Relaxed structures from a DFT study of the etch step *RuO3 + *O → RuO4(g) (the Ru is an adatom, and takes O from the terrace) on Ru(0001) with 8.9 O per nm² on its terrace

They can include metastable forms and reference structures, such as a clean host or a free molecule. Learned potentials proposed many of the starting structures, and made any amorphous part.

A slab (O12Ru65), relaxed in r2SCAN+rVV10 with the first 32 atoms held:
77
Lattice="10.788 0 0 -5.394 9.3427 0 0 0 22.5" pbc="T T F"
Ru 0 1.557 6
Ru 2.697 1.557 6
Ru 5.394 1.557 6
Ru 8.091 1.557 6
Ru -1.348 3.893 6
Ru 1.349 3.893 6
Ru 4.046 3.893 6
Ru 6.743 3.893 6
Ru -2.697 6.229 6
Ru 0 6.229 6
Ru 2.697 6.229 6
Ru 5.394 6.229 6
Ru -4.045 8.564 6
Ru -1.348 8.564 6
Ru 1.349 8.564 6
Ru 4.046 8.564 6
Ru 1.349 0.779 8.126
Ru 4.045 0.779 8.126
Ru 6.743 0.779 8.126
Ru 9.44 0.779 8.126
Ru 0 3.114 8.126
Ru 2.697 3.114 8.126
Ru 5.394 3.114 8.126
Ru 8.091 3.114 8.126
Ru -1.348 5.45 8.126
Ru 1.349 5.45 8.126
Ru 4.046 5.45 8.126
Ru 6.743 5.45 8.126
Ru -2.697 7.786 8.126
Ru 0 7.786 8.126
Ru 2.697 7.786 8.126
Ru 5.394 7.786 8.126
Ru 5.392 1.544 10.224
Ru 8.092 1.544 10.222
Ru -1.363 3.901 10.234
Ru 0.012 6.235 10.222
Ru 2.683 6.239 10.225
Ru -1.338 8.573 10.224
Ru 4.029 8.571 10.225
Ru -0.017 1.545 10.263
Ru 2.721 1.543 10.258
Ru 1.35 3.914 10.263
Ru 4.056 3.903 10.254
Ru 6.743 3.884 10.265
Ru -2.689 6.233 10.265
Ru 5.389 6.232 10.263
Ru -4.049 8.55 10.254
Ru 1.343 8.567 10.361
Ru 1.32 0.785 12.319
Ru 0.029 3.097 12.315
Ru 2.677 3.136 12.319
Ru 4.037 0.783 12.361
Ru 6.734 0.798 12.416
Ru 9.429 0.808 12.36
Ru 5.355 3.189 12.399
Ru 8.144 3.18 12.401
Ru -1.379 5.371 12.401
Ru 1.317 5.444 12.36
Ru 4.104 5.384 12.39
Ru -2.781 7.782 12.399
Ru -0.021 7.783 12.417
Ru 2.7 7.784 12.403
Ru 5.481 7.768 12.39
Ru 6.731 5.456 12.63
O 5.349 1.611 13.606
O 8.106 1.603 13.624
O -0.032 6.192 13.624
O 2.718 6.174 13.578
O -1.417 8.576 13.606
O 4.103 8.573 13.578
O -2.604 4.617 13.787
O 5.303 4.617 13.799
O -4.043 7.113 13.799
O 1.141 0.812 14.279
O 2.566 3.277 14.279
Ru 0.932 2.577 14.632
O -0.158 3.208 15.711

A slab (O12Ru65), relaxed in r2SCAN+rVV10 with the first 32 atoms held:
77
Lattice="10.788 0 0 -5.394 9.3427 0 0 0 22.5" pbc="T T F"
Ru 0 1.557 6
Ru 2.697 1.557 6
Ru 5.394 1.557 6
Ru 8.091 1.557 6
Ru -1.348 3.893 6
Ru 1.349 3.893 6
Ru 4.046 3.893 6
Ru 6.743 3.893 6
Ru -2.697 6.229 6
Ru 0 6.229 6
Ru 2.697 6.229 6
Ru 5.394 6.229 6
Ru -4.045 8.564 6
Ru -1.348 8.564 6
Ru 1.349 8.564 6
Ru 4.046 8.564 6
Ru 1.349 0.779 8.126
Ru 4.045 0.779 8.126
Ru 6.743 0.779 8.126
Ru 9.44 0.779 8.126
Ru 0 3.114 8.126
Ru 2.697 3.114 8.126
Ru 5.394 3.114 8.126
Ru 8.091 3.114 8.126
Ru -1.348 5.45 8.126
Ru 1.349 5.45 8.126
Ru 4.046 5.45 8.126
Ru 6.743 5.45 8.126
Ru -2.697 7.786 8.126
Ru 0 7.786 8.126
Ru 2.697 7.786 8.126
Ru 5.394 7.786 8.126
Ru -0.015 1.564 10.22
Ru 2.697 1.551 10.243
Ru 5.407 1.561 10.219
Ru -1.351 3.88 10.22
Ru 6.746 3.879 10.219
Ru -0.008 6.233 10.243
Ru 5.399 6.232 10.243
Ru 1.358 8.573 10.219
Ru 4.032 8.573 10.22
Ru 1.335 3.885 10.279
Ru 4.054 3.888 10.281
Ru -2.698 6.223 10.26
Ru 2.697 6.244 10.279
Ru -4.053 8.568 10.258
Ru -1.344 8.568 10.26
Ru 8.092 1.557 10.354
Ru 5.407 3.106 12.347
Ru 1.432 0.773 12.384
Ru 3.964 0.775 12.385
Ru 6.727 0.77 12.41
Ru 9.457 0.768 12.409
Ru -0.012 3.108 12.351
Ru 2.694 3.093 12.398
Ru 8.091 3.132 12.409
Ru -1.314 5.524 12.386
Ru 1.329 5.461 12.394
Ru 4.062 5.463 12.398
Ru 6.705 5.522 12.385
Ru -0.047 7.718 12.386
Ru 5.441 7.716 12.384
Ru 2.696 7.799 12.351
Ru -2.698 7.785 12.616
O 0.061 1.558 13.601
O 5.333 1.559 13.602
O -1.318 3.945 13.601
O 6.71 3.945 13.601
O 1.318 8.512 13.601
O 4.075 8.511 13.6
O 2.699 0.094 13.78
O -1.267 6.96 13.782
O 6.662 6.959 13.781
O 2.697 2.876 14.398
Ru 2.7 4.67 14.409
O 1.147 5.567 14.396
O 4.252 5.568 14.398

A slab (O12Ru65), relaxed in r2SCAN+rVV10 with the first 32 atoms held:
77
Lattice="10.788 0 0 -5.394 9.3427 0 0 0 22.5" pbc="T T F"
Ru 0 1.557 6
Ru 2.697 1.557 6
Ru 5.394 1.557 6
Ru 8.091 1.557 6
Ru -1.348 3.893 6
Ru 1.349 3.893 6
Ru 4.046 3.893 6
Ru 6.743 3.893 6
Ru -2.697 6.229 6
Ru 0 6.229 6
Ru 2.697 6.229 6
Ru 5.394 6.229 6
Ru -4.045 8.564 6
Ru -1.348 8.564 6
Ru 1.349 8.564 6
Ru 4.046 8.564 6
Ru 1.349 0.779 8.126
Ru 4.045 0.779 8.126
Ru 6.743 0.779 8.126
Ru 9.44 0.779 8.126
Ru 0 3.114 8.126
Ru 2.697 3.114 8.126
Ru 5.394 3.114 8.126
Ru 8.091 3.114 8.126
Ru -1.348 5.45 8.126
Ru 1.349 5.45 8.126
Ru 4.046 5.45 8.126
Ru 6.743 5.45 8.126
Ru -2.697 7.786 8.126
Ru 0 7.786 8.126
Ru 2.697 7.786 8.126
Ru 5.394 7.786 8.126
Ru 2.695 1.544 10.234
Ru -0.014 1.566 10.223
Ru 5.406 1.565 10.221
Ru -1.352 3.878 10.224
Ru 6.746 3.878 10.223
Ru 1.361 8.568 10.224
Ru 4.029 8.569 10.225
Ru 1.329 3.885 10.263
Ru 4.062 3.886 10.264
Ru -2.699 6.225 10.264
Ru -0.017 6.236 10.254
Ru 5.405 6.235 10.254
Ru 2.696 6.258 10.257
Ru -4.054 8.571 10.263
Ru -1.342 8.571 10.266
Ru 8.092 1.55 10.361
Ru 2.694 3.149 12.316
Ru 1.338 5.425 12.319
Ru 4.053 5.426 12.321
Ru 1.434 0.795 12.398
Ru 3.963 0.796 12.4
Ru 6.73 0.762 12.415
Ru 9.453 0.762 12.417
Ru 0.019 3.092 12.36
Ru 5.38 3.093 12.356
Ru 8.091 3.118 12.403
Ru -1.323 5.533 12.392
Ru 6.712 5.53 12.392
Ru -0.049 7.717 12.399
Ru 5.441 7.714 12.397
Ru 2.699 7.773 12.365
Ru -2.696 7.777 12.63
O 0.047 1.55 13.622
O 5.346 1.551 13.621
O -1.313 3.939 13.579
O 6.707 3.939 13.582
O 1.325 8.5 13.604
O 4.07 8.501 13.607
O 2.698 0.109 13.786
O -1.258 6.955 13.8
O 6.652 6.955 13.797
O 1.278 5.245 14.276
O 4.121 5.252 14.279
Ru 2.702 4.181 14.631
O 2.704 2.921 15.71

A slab (O8Ru64), relaxed in r2SCAN+rVV10 with the first 32 atoms held:
72
Lattice="10.788 0 0 -5.394 9.3427 0 0 0 22.5" pbc="T T F"
Ru 0 1.557 6
Ru 2.697 1.557 6
Ru 5.394 1.557 6
Ru 8.091 1.557 6
Ru -1.348 3.893 6
Ru 1.349 3.893 6
Ru 4.046 3.893 6
Ru 6.743 3.893 6
Ru -2.697 6.229 6
Ru 0 6.229 6
Ru 2.697 6.229 6
Ru 5.394 6.229 6
Ru -4.045 8.564 6
Ru -1.348 8.564 6
Ru 1.349 8.564 6
Ru 4.046 8.564 6
Ru 1.349 0.779 8.126
Ru 4.045 0.779 8.126
Ru 6.743 0.779 8.126
Ru 9.44 0.779 8.126
Ru 0 3.114 8.126
Ru 2.697 3.114 8.126
Ru 5.394 3.114 8.126
Ru 8.091 3.114 8.126
Ru -1.348 5.45 8.126
Ru 1.349 5.45 8.126
Ru 4.046 5.45 8.126
Ru 6.743 5.45 8.126
Ru -2.697 7.786 8.126
Ru 0 7.786 8.126
Ru 2.697 7.786 8.126
Ru 5.394 7.786 8.126
Ru -0.014 1.572 10.232
Ru 5.413 1.569 10.222
Ru -1.346 3.887 10.231
Ru -2.694 6.226 10.249
Ru 5.395 6.231 10.233
Ru 1.365 8.576 10.231
Ru 4.029 8.57 10.223
Ru 2.701 1.545 10.26
Ru 8.094 1.547 10.328
Ru 1.321 3.885 10.26
Ru 4.062 3.882 10.253
Ru 6.737 3.881 10.254
Ru -0.015 6.226 10.254
Ru 2.695 6.253 10.26
Ru -4.055 8.567 10.266
Ru -1.348 8.572 10.264
Ru 2.67 3.181 12.279
Ru 1.41 5.427 12.29
Ru 4.01 5.386 12.288
Ru 6.649 5.504 12.336
Ru 1.442 0.773 12.408
Ru 3.959 0.777 12.408
Ru 6.756 0.802 12.404
Ru 9.458 0.761 12.404
Ru 0.029 3.14 12.394
Ru 8.059 3.115 12.354
Ru 5.41 3.234 12.363
Ru -1.327 5.525 12.393
Ru -0.047 7.708 12.397
Ru 5.406 7.703 12.409
Ru 2.706 7.767 12.389
Ru -2.657 7.828 12.622
O 5.357 1.676 13.543
O 0.06 1.568 13.6
O -1.421 3.897 13.567
O 1.307 8.531 13.597
O 4.067 8.523 13.63
O 2.692 0.122 13.822
O -1.263 6.949 13.801
O 6.669 6.9 13.75

A slab (O12Ru65), relaxed in r2SCAN+rVV10 with the first 32 atoms held:
77
Lattice="10.788 0 0 -5.394 9.3427 0 0 0 22.5" pbc="T T F"
Ru 0 1.557 6
Ru 2.697 1.557 6
Ru 5.394 1.557 6
Ru 8.091 1.557 6
Ru -1.348 3.893 6
Ru 1.349 3.893 6
Ru 4.046 3.893 6
Ru 6.743 3.893 6
Ru -2.697 6.229 6
Ru 0 6.229 6
Ru 2.697 6.229 6
Ru 5.394 6.229 6
Ru -4.045 8.564 6
Ru -1.348 8.564 6
Ru 1.349 8.564 6
Ru 4.046 8.564 6
Ru 1.349 0.779 8.126
Ru 4.045 0.779 8.126
Ru 6.743 0.779 8.126
Ru 9.44 0.779 8.126
Ru 0 3.114 8.126
Ru 2.697 3.114 8.126
Ru 5.394 3.114 8.126
Ru 8.091 3.114 8.126
Ru -1.348 5.45 8.126
Ru 1.349 5.45 8.126
Ru 4.046 5.45 8.126
Ru 6.743 5.45 8.126
Ru -2.697 7.786 8.126
Ru 0 7.786 8.126
Ru 2.697 7.786 8.126
Ru 5.394 7.786 8.126
Ru 2.696 1.529 10.233
Ru 5.391 1.55 10.236
Ru 0.009 1.557 10.24
Ru 8.08 1.56 10.24
Ru -1.345 3.908 10.246
Ru 4.061 3.904 10.24
Ru -0.017 6.231 10.239
Ru -4.038 8.57 10.229
Ru 1.337 8.563 10.232
Ru 4.048 8.56 10.243
Ru 1.312 3.919 10.253
Ru 6.738 3.896 10.25
Ru -2.698 6.224 10.261
Ru 2.685 6.226 10.257
Ru 5.4 6.226 10.263
Ru -1.354 8.557 10.277
Ru 4.054 0.851 12.34
Ru 2.617 3.071 12.25
Ru 1.388 0.81 12.396
Ru 6.736 0.826 12.364
Ru 0.033 3.088 12.391
Ru 8.058 3.079 12.384
Ru -1.337 5.441 12.423
Ru 1.44 5.406 12.434
Ru 6.652 5.394 12.361
Ru -2.685 7.821 12.381
Ru -0.02 7.794 12.379
Ru 2.763 7.776 12.369
Ru 5.35 7.771 12.397
Ru 5.405 3.081 12.456
Ru 4.032 5.463 12.465
Ru 9.435 0.767 12.552
O -1.36 3.863 13.588
O -2.785 6.216 13.554
O 0.05 6.227 13.6
O -4.017 8.574 13.592
O 1.319 8.58 13.55
O 0.12 1.606 13.678
O 7.975 1.609 13.69
O 4.047 8.447 13.712
O 5.227 4.546 13.867
O 4.621 1.982 13.972
O 2.754 5.328 14.015
Ru 3.461 3.528 14.501
O 2.543 2.98 15.761

A slab (O12Ru65), relaxed in r2SCAN+rVV10 with the first 32 atoms held:
77
Lattice="10.788 0 0 -5.394 9.3427 0 0 0 22.5" pbc="T T F"
Ru 0 1.557 6
Ru 2.697 1.557 6
Ru 5.394 1.557 6
Ru 8.091 1.557 6
Ru -1.348 3.893 6
Ru 1.349 3.893 6
Ru 4.046 3.893 6
Ru 6.743 3.893 6
Ru -2.697 6.229 6
Ru 0 6.229 6
Ru 2.697 6.229 6
Ru 5.394 6.229 6
Ru -4.045 8.564 6
Ru -1.348 8.564 6
Ru 1.349 8.564 6
Ru 4.046 8.564 6
Ru 1.349 0.779 8.126
Ru 4.045 0.779 8.126
Ru 6.743 0.779 8.126
Ru 9.44 0.779 8.126
Ru 0 3.114 8.126
Ru 2.697 3.114 8.126
Ru 5.394 3.114 8.126
Ru 8.091 3.114 8.126
Ru -1.348 5.45 8.126
Ru 1.349 5.45 8.126
Ru 4.046 5.45 8.126
Ru 6.743 5.45 8.126
Ru -2.697 7.786 8.126
Ru 0 7.786 8.126
Ru 2.697 7.786 8.126
Ru 5.394 7.786 8.126
Ru 2.707 1.524 10.242
Ru -0.024 1.56 10.241
Ru 5.392 1.555 10.216
Ru 8.095 1.562 10.249
Ru -1.357 3.898 10.235
Ru 4.065 3.896 10.233
Ru 6.743 3.892 10.241
Ru -0.021 6.241 10.23
Ru 5.41 6.219 10.242
Ru -1.345 8.565 10.246
Ru 1.326 8.558 10.232
Ru 4.036 8.578 10.237
Ru 1.308 3.913 10.262
Ru -2.702 6.219 10.256
Ru 2.688 6.232 10.256
Ru -4.057 8.57 10.254
Ru 6.731 0.794 12.35
Ru 2.636 3.098 12.253
Ru 1.43 0.784 12.413
Ru 5.391 3.014 12.389
Ru 0.026 3.091 12.39
Ru 8.062 3.133 12.385
Ru -1.337 5.443 12.377
Ru 1.454 5.411 12.432
Ru 3.968 5.458 12.406
Ru 6.784 5.538 12.399
Ru 5.412 7.721 12.429
Ru -0.002 7.771 12.372
Ru 2.769 7.778 12.358
Ru 4.018 0.815 12.482
Ru 9.474 0.754 12.518
Ru -2.783 7.823 12.462
O 7.99 1.612 13.636
O -1.369 3.909 13.609
O 0.019 6.205 13.587
O 1.335 8.563 13.561
O 0.132 1.571 13.655
O 5.272 4.572 13.725
O 4.094 8.451 13.681
O -2.657 9.337 13.745
O 6.75 6.973 13.756
O 4.719 2.015 13.986
O 2.768 5.349 14.022
Ru 3.55 3.575 14.47
O 2.683 3.05 15.775

A slab (O12Ru65), relaxed in r2SCAN+rVV10 with the first 32 atoms held:
77
Lattice="10.788 0 0 -5.394 9.3427 0 0 0 22.5" pbc="T T F"
Ru 0 1.557 6
Ru 2.697 1.557 6
Ru 5.394 1.557 6
Ru 8.091 1.557 6
Ru -1.348 3.893 6
Ru 1.349 3.893 6
Ru 4.046 3.893 6
Ru 6.743 3.893 6
Ru -2.697 6.229 6
Ru 0 6.229 6
Ru 2.697 6.229 6
Ru 5.394 6.229 6
Ru -4.045 8.564 6
Ru -1.348 8.564 6
Ru 1.349 8.564 6
Ru 4.046 8.564 6
Ru 1.349 0.779 8.126
Ru 4.045 0.779 8.126
Ru 6.743 0.779 8.126
Ru 9.44 0.779 8.126
Ru 0 3.114 8.126
Ru 2.697 3.114 8.126
Ru 5.394 3.114 8.126
Ru 8.091 3.114 8.126
Ru -1.348 5.45 8.126
Ru 1.349 5.45 8.126
Ru 4.046 5.45 8.126
Ru 6.743 5.45 8.126
Ru -2.697 7.786 8.126
Ru 0 7.786 8.126
Ru 2.697 7.786 8.126
Ru 5.394 7.786 8.126
Ru 2.706 1.543 10.243
Ru 0.019 1.574 10.225
Ru -1.322 3.911 10.234
Ru 4.052 3.898 10.24
Ru -0.018 6.229 10.236
Ru 1.346 8.548 10.226
Ru 4.046 8.549 10.226
Ru -4.039 8.568 10.228
Ru 5.399 1.566 10.257
Ru 8.088 1.552 10.267
Ru 1.336 3.896 10.284
Ru 6.736 3.885 10.252
Ru -2.692 6.22 10.263
Ru 2.689 6.238 10.254
Ru 5.392 6.216 10.27
Ru -1.339 8.548 10.277
Ru 4.003 0.761 12.315
Ru 1.377 0.801 12.391
Ru 9.456 0.769 12.415
Ru 6.747 0.867 12.383
Ru 8.043 3.047 12.387
Ru 0.031 3.078 12.379
Ru 2.654 3.074 12.357
Ru -1.326 5.445 12.426
Ru 1.425 5.418 12.419
Ru 6.668 5.427 12.372
Ru 4.065 5.451 12.425
Ru -2.674 7.83 12.378
Ru -0.011 7.807 12.38
Ru 2.756 7.806 12.357
Ru 5.371 7.765 12.407
Ru 5.526 3.096 12.568
O 0.046 1.575 13.645
O -1.362 3.827 13.573
O -2.776 6.228 13.554
O 0.058 6.237 13.607
O -4.004 8.58 13.608
O 1.345 8.618 13.556
O 4.044 8.541 13.66
O 4.054 2.257 13.79
O 6.86 2.278 13.81
O 5.137 4.622 13.923
O 2.755 5.587 13.977
Ru 3.303 3.871 14.687
O 2.57 3.498 16.114
